Relaxed crystal structures

Mn3As (Cmcm), relaxed in r2SCAN:
{"group": "Cmcm", "cell": {"a": 3.785, "b": 16.587, "c": 3.786}, "sites": [["Mn", "4c", 0, 0.0559, 0.25], ["Mn", "4c", 0, 0.4444, 0.25], ["Mn", "4c", 0, 0.814, 0.25], ["As", "4c", 0, 0.6614, 0.25]]}
